Relaxed crystal structures

GaAl7N8 (Cm), relaxed in r2SCAN:
{"group": "Cm", "cell": {"a": 10.018, "b": 6.231, "c": 7.364, "beta": 132.88}, "sites": [["Ga", "2a", 0, 0, 0], ["Al", "2a", 0.0854, 0, 0.6667], ["Al", "2a", 0.5012, 0, 0.0005], ["Al", "2a", 0.5827, 0, 0.666], ["Al", "4b", 0.2511, 0.2502, 0.5007], ["Al", "4b", 0.3348, 0.2494, 0.1681], ["N", "2a", 0.3109, 0, 0.0007], ["N", "2a", 0.3929, 0, 0.6667], ["N", "2a", 0.8053, 0, 1], ["N", "2a", 0.8928, 0, 0.6602], ["N", "4b", 0.0613, 0.2506, 0.5007], ["N", "4b", 0.1471, 0.2547, 0.1709]]}
